Relaxed structures: I4/mmm RbAgO(110) on Cmcm Ta3N5(001)

1 cell of RbAgO(110) on 2 of Ta3N5(001), with [001] along [1-10]; the film is strained by +2.8% and −4.7% in the plane and +0.7% along its normal. The learned potential PET-MAD placed the film on the substrate, for up to three pairs of terminations. DFT then relaxed up to 6 Å on each side of the interface, with the rest of the substrate held and the rest of the film rigid, and the same atoms of each slab alone.

The interface (12 Ag, 50 N, 12 O, 12 Rb and 30 Ta atoms), relaxed in r2SCAN+rVV10:
116
Lattice="-1.937 5.1202 0 -5.811 -5.1202 0 0 0 60.48" pbc="T T F"
N -3.877 -3.101 7.697
N -1.94 2.02 7.697
Ta -5.814 -3.659 7.962
Ta -3.877 1.461 7.962
N -3.876 -0.303 8.419
N -1.939 4.817 8.419
Ta -3.875 -1.88 9.522
Ta -1.938 3.241 9.522
N -5.812 -2.613 9.632
N -3.875 2.507 9.632
N -3.872 -0.463 11.03
N -1.935 4.658 11.03
N -3.875 -3.133 11.433
N -1.938 1.987 11.433
Ta -5.809 -3.74 11.631
Ta -3.872 1.381 11.631
Ta -3.874 -1.368 12.844
Ta -1.937 3.752 12.844
N -5.811 -1.963 12.984
N -3.874 3.158 12.984
N -5.811 -4.639 13.451
N -3.874 0.482 13.451
Ta -5.811 -3.104 14.795
N -3.874 -2.426 14.795
Ta -3.874 2.016 14.795
N -1.937 2.694 14.795
N -5.811 -4.639 16.139
N -3.874 0.482 16.139
N -5.811 -1.963 16.607
N -3.874 3.158 16.607
Ta -3.874 -1.368 16.747
Ta -1.937 3.752 16.747
Ta -5.811 -3.752 17.98
Ta -3.874 1.368 17.98
N -3.874 -3.158 18.12
N -1.937 1.963 18.12
N -3.874 -0.482 18.587
N -1.937 4.639 18.587
N -5.811 -2.694 19.931
Ta -3.874 -2.016 19.931
N -3.874 2.426 19.931
Ta -1.937 3.104 19.931
N -3.874 -0.482 21.275
N -1.937 4.639 21.275
N -3.874 -3.158 21.742
N -1.937 1.963 21.742
Ta -5.811 -3.752 21.883
Ta -3.874 1.368 21.883
Ta -3.874 -1.368 23.116
Ta -1.937 3.752 23.116
N -5.811 -1.963 23.256
N -3.874 3.158 23.256
N -5.811 -4.639 23.723
N -3.874 0.482 23.723
Ta -5.811 -3.104 25.067
N -3.874 -2.426 25.067
Ta -3.874 2.016 25.067
N -1.937 2.694 25.067
N -5.811 -4.639 26.411
N -3.874 0.482 26.411
N -5.811 -1.963 26.879
N -3.874 3.158 26.879
Ta -3.874 -1.368 27.019
Ta -1.937 3.752 27.019
Ta -5.804 -3.747 28.229
Ta -3.881 1.378 28.231
N -3.874 -3.147 28.407
N -1.939 1.968 28.413
N -3.873 -0.473 28.848
N -1.93 4.646 28.835
N -5.796 -2.66 30.213
N -3.893 2.462 30.226
Ta -3.879 -1.935 30.277
Ta -1.943 3.139 30.25
N -1.952 4.675 31.506
N -3.903 -0.427 31.555
Ta -5.833 -3.792 31.946
Ta -3.869 1.355 31.984
N -1.931 1.933 31.977
N -3.883 -3.152 32.091
Rb -5.978 -1.096 33.608
Rb -1.936 -0.879 33.645
O -5.914 -3.943 34.024
O -3.711 1.254 34.037
Ag -3.858 -3.3 34.581
Ag -5.931 -4.229 36.044
Ag -3.526 1.73 36.013
Ag -5.675 1.363 37.974
O -3.724 2.057 38.027
O -5.676 -4.478 38.055
Rb -6.89 -2.019 38.265
Rb -2.537 -0.417 38.264
Rb -5.92 -4.579 40.875
Rb -3.509 2.141 40.876
O -6.65 -1.922 41.073
Ag -4.716 -1.217 41.051
O -2.781 -0.517 41.073
Ag -6.663 -1.928 43.115
Ag -2.764 -0.511 43.118
O -6.647 -1.921 45.159
Ag -4.716 -1.215 45.183
O -2.784 -0.511 45.163
Rb -5.922 -4.58 45.361
Rb -3.505 2.143 45.36
Rb -6.889 -2.019 47.971
Rb -2.541 -0.419 47.972
Ag -5.684 1.343 48.148
O -5.682 -4.482 48.169
O -3.75 2.043 48.17
Ag -5.699 -4.495 50.214
Ag -3.733 2.069 50.215
O -5.673 -4.495 52.255
Ag -5.684 1.358 52.277
O -3.757 2.081 52.259
Rb -2.457 -0.356 52.657
Rb -1.161 3.063 52.651

The strained slab of I4/mmm RbAgO(110) alone (12 Ag, 12 O and 12 Rb atoms), relaxed in r2SCAN+rVV10:
36
Lattice="-1.937 5.1202 0 -5.811 -5.1202 0 0 0 33.6" pbc="T T F"
Rb -2.453 -0.337 7.335
Rb -1.171 3.082 7.333
O -5.668 -4.467 7.643
Ag -5.686 1.374 7.641
O -3.766 2.094 7.643
Ag -5.68 -4.468 9.689
Ag -3.75 2.085 9.69
O -5.67 -4.464 11.735
O -3.754 2.071 11.736
Ag -5.681 1.364 11.762
Rb -6.887 -1.997 11.932
Rb -2.534 -0.394 11.931
Rb -5.918 -4.557 14.542
Rb -3.506 2.163 14.543
O -6.647 -1.899 14.74
Ag -4.713 -1.195 14.719
O -2.779 -0.494 14.74
Ag -6.661 -1.906 16.783
Ag -2.761 -0.489 16.785
O -6.645 -1.899 18.826
O -2.781 -0.489 18.83
Ag -4.713 -1.192 18.851
Rb -5.919 -4.557 19.029
Rb -3.503 2.166 19.027
Rb -6.886 -1.997 21.638
Rb -2.538 -0.397 21.639
O -5.679 -4.46 21.836
Ag -5.681 1.365 21.815
O -3.747 2.066 21.837
Ag -5.697 -4.473 23.881
Ag -3.73 2.092 23.882
O -5.67 -4.473 25.923
Ag -5.682 1.38 25.944
O -3.754 2.104 25.927
Rb -6.969 -2.035 26.318
Rb -2.455 -0.334 26.325
